Relaxed crystal structures

NaBaZn3As3 (P4/nmm), relaxed in r2SCAN:
{"group": "P4/nmm", "origin": 2, "cell": {"a": 4.12, "c": 20.704}, "sites": [["Na", "2c", 0.25, 0.25, 0.4491], ["Ba", "2c", 0.25, 0.25, 0.8355], ["Zn", "2a", 0.75, 0.25, 0], ["Zn", "4f", 0.75, 0.25, 0.3294], ["As", "2c", 0.25, 0.25, 0.0735], ["As", "2c", 0.25, 0.25, 0.2558], ["As", "2c", 0.25, 0.25, 0.5965]]}

NaAgZn2As2 (P4/nmm), no spin, relaxed in r2SCAN:
{"group": "P4/nmm", "origin": 2, "cell": {"a": 4.192, "c": 13.519}, "sites": [["Na", "2c", 0.25, 0.25, 0.4229], ["Ag", "2a", 0.75, 0.25, 0], ["Zn", "4f", 0.75, 0.25, 0.2408], ["As", "2c", 0.25, 0.25, 0.1341], ["As", "2c", 0.25, 0.25, 0.6477]]}

Na3Mg2HgAs3 (P4/nmm), relaxed in r2SCAN:
{"group": "P4/nmm", "origin": 2, "cell": {"a": 4.413, "c": 21.514}, "sites": [["Na", "2c", 0.25, 0.25, 0.8797], ["Na", "2c", 0.25, 0.25, 0.2172], ["Na", "2c", 0.25, 0.25, 0.5438], ["Hg", "2a", 0.75, 0.25, 0], ["Mg", "4f", 0.75, 0.25, 0.3352], ["As", "2c", 0.25, 0.25, 0.0814], ["As", "2c", 0.25, 0.25, 0.7363], ["As", "2c", 0.25, 0.25, 0.4061]]}

K2AgCd3As3 (P4/nmm), relaxed in r2SCAN:
{"group": "P4/nmm", "origin": 2, "cell": {"a": 4.572, "c": 22.179}, "sites": [["K", "2c", 0.25, 0.25, 0.2674], ["K", "2c", 0.25, 0.25, 0.6246], ["Ag", "2a", 0.75, 0.25, 0], ["Cd", "4f", 0.75, 0.25, 0.1426], ["Cd", "2b", 0.75, 0.25, 0.5], ["As", "2c", 0.25, 0.25, 0.0702], ["As", "2c", 0.25, 0.25, 0.7843], ["As", "2c", 0.25, 0.25, 0.4264]]}

YMg2Cu3As4 (P4/nmm), no spin, relaxed in r2SCAN:
{"group": "P4/nmm", "origin": 2, "cell": {"a": 3.924, "c": 22.468}, "sites": [["Y", "2c", 0.25, 0.25, 0.1027], ["Mg", "2c", 0.25, 0.25, 0.6912], ["Mg", "2c", 0.25, 0.25, 0.4088], ["Cu", "4f", 0.75, 0.25, 0.2195], ["Cu", "2b", 0.75, 0.25, 0.5], ["As", "2a", 0.75, 0.25, 0], ["As", "2c", 0.25, 0.25, 0.8496], ["As", "2c", 0.25, 0.25, 0.2908], ["As", "2c", 0.25, 0.25, 0.5712]]}

KBaCd3As3 (P4/nmm), relaxed in r2SCAN:
{"group": "P4/nmm", "origin": 2, "cell": {"a": 4.417, "c": 22.068}, "sites": [["K", "2c", 0.25, 0.25, 0.445], ["Ba", "2c", 0.25, 0.25, 0.8423], ["Cd", "2a", 0.75, 0.25, 0], ["Cd", "4f", 0.75, 0.25, 0.316], ["As", "2c", 0.25, 0.25, 0.0776], ["As", "2c", 0.25, 0.25, 0.2385], ["As", "2c", 0.25, 0.25, 0.6073]]}
